Relaxed structures: Fm-3m Pt(110) on P6/mmm ScB2(10-11)

4 cells of Pt(110) on 3 of ScB2(10-11), with [1-1-2] along [2-1-1-3]; the film is strained by −1.9% and −2.2% in the plane and +3.8% along its normal. The learned potential PET-MAD placed the film on the substrate, for up to three pairs of terminations. DFT then relaxed up to 6 Å on each side of the interface, with the rest of the substrate held and the rest of the film rigid, and the same atoms of each slab alone.

The interface (B36Pt36Sc18), relaxed in r2SCAN+rVV10:
90
Lattice="1.5716 4.4573 0 -7.8582 4.4573 0 0 0 38.4" pbc="T T F"
B -3.14 2.534 7.026
B 0.003 2.534 7.026
B -4.712 6.991 7.026
Sc -6.286 5.087 7.119
Sc -3.143 5.087 7.119
Sc 0 5.087 7.119
B -4.712 3.102 7.484
B -1.568 3.102 7.484
B -6.283 7.56 7.484
B -4.714 4.272 8.954
B -1.571 4.272 8.954
B -6.285 8.729 8.954
Sc -3.143 2.298 9.376
Sc 0 2.298 9.376
Sc -4.715 6.755 9.376
B -6.287 4.798 9.662
B -3.144 4.798 9.662
B 0 4.798 9.662
B -1.571 1.428 11.121
B -6.285 5.885 11.121
B -3.142 5.885 11.121
Sc -4.716 3.941 11.472
Sc -1.572 3.941 11.472
Sc -6.287 8.399 11.472
B -3.143 1.976 11.829
B 0 1.976 11.829
B -4.715 6.433 11.829
B -3.143 3.084 13.266
B 0 3.084 13.266
B -4.715 7.541 13.266
Sc -1.578 1.139 13.645
Sc -6.278 5.587 13.625
Sc -3.14 5.591 13.655
B -4.703 3.636 13.984
B -1.574 3.636 13.987
B -6.285 8.094 13.966
B 0.004 0.277 15.375
B -4.706 4.743 15.414
B -1.578 4.752 15.415
Sc -3.145 2.797 15.815
Sc -0.006 2.796 15.779
Sc -4.704 7.243 15.779
B -6.267 5.267 16.093
B -0.002 5.276 16.108
B -3.146 5.288 16.163
B -6.288 6.382 17.454
B -1.568 1.961 17.564
B -3.13 6.443 17.567
Sc -6.281 8.902 17.826
Sc -1.486 4.521 18.005
B 0.037 2.408 18.106
B -3.112 2.57 18.188
Sc -4.782 4.407 18.159
B -4.818 6.926 18.212
Pt -3.495 6.092 19.728
Pt -0.834 1.516 19.829
Pt -5.363 8.081 20.046
Pt -2.626 3.521 20.057
Pt 0.011 3.691 21.243
Pt -6.286 5.927 21.314
Pt -4.731 3.765 21.517
Pt -1.578 5.813 21.512
Pt -0.763 1.447 22.771
Pt -5.531 8.142 22.815
Pt -2.352 3.636 22.859
Pt -3.945 5.93 22.853
Pt 0.002 3.666 24.24
Pt -4.729 3.673 24.299
Pt -6.302 5.903 24.255
Pt -1.56 5.888 24.292
Pt -0.792 1.439 25.718
Pt -2.363 3.668 25.718
Pt -3.935 5.897 25.718
Pt -5.507 8.126 25.718
Pt -4.721 3.668 27.143
Pt -0.006 3.668 27.143
Pt -6.293 5.897 27.143
Pt -1.578 5.897 27.143
Pt -0.792 1.441 28.594
Pt -2.363 3.669 28.594
Pt -3.935 5.898 28.594
Pt -5.507 8.127 28.594
Pt -4.717 3.671 30.1
Pt -0.002 3.671 30.1
Pt -6.289 5.899 30.1
Pt -1.574 5.899 30.1
Pt -0.787 1.442 31.373
Pt -2.359 3.671 31.373
Pt -3.931 5.9 31.373
Pt -5.502 8.129 31.373

The strained slab of Fm-3m Pt(110) alone (Pt36), relaxed in r2SCAN+rVV10:
36
Lattice="1.5716 4.4573 0 -7.8582 4.4573 0 0 0 25.6" pbc="T T F"
Pt -0.807 1.389 7.199
Pt -2.378 3.618 7.199
Pt -3.95 5.846 7.199
Pt -5.522 8.075 7.199
Pt -4.736 3.618 8.448
Pt -0.021 3.618 8.448
Pt -6.307 5.846 8.448
Pt -1.593 5.846 8.448
Pt -0.807 1.389 9.963
Pt -2.378 3.617 9.963
Pt -3.95 5.846 9.963
Pt -5.522 8.075 9.963
Pt -4.736 3.617 11.363
Pt -0.021 3.617 11.363
Pt -6.308 5.846 11.363
Pt -1.593 5.846 11.363
Pt -0.807 1.388 12.804
Pt -2.379 3.617 12.804
Pt -3.95 5.846 12.804
Pt -5.522 8.075 12.804
Pt -4.737 3.617 14.229
Pt -0.022 3.617 14.229
Pt -6.308 5.846 14.229
Pt -1.593 5.846 14.229
Pt -0.807 1.39 15.681
Pt -2.379 3.618 15.681
Pt -3.95 5.847 15.681
Pt -5.522 8.076 15.681
Pt -4.732 3.62 17.187
Pt -0.018 3.62 17.187
Pt -6.304 5.848 17.187
Pt -1.589 5.848 17.187
Pt -0.803 1.391 18.459
Pt -2.374 3.62 18.459
Pt -3.946 5.849 18.459
Pt -5.518 8.078 18.459
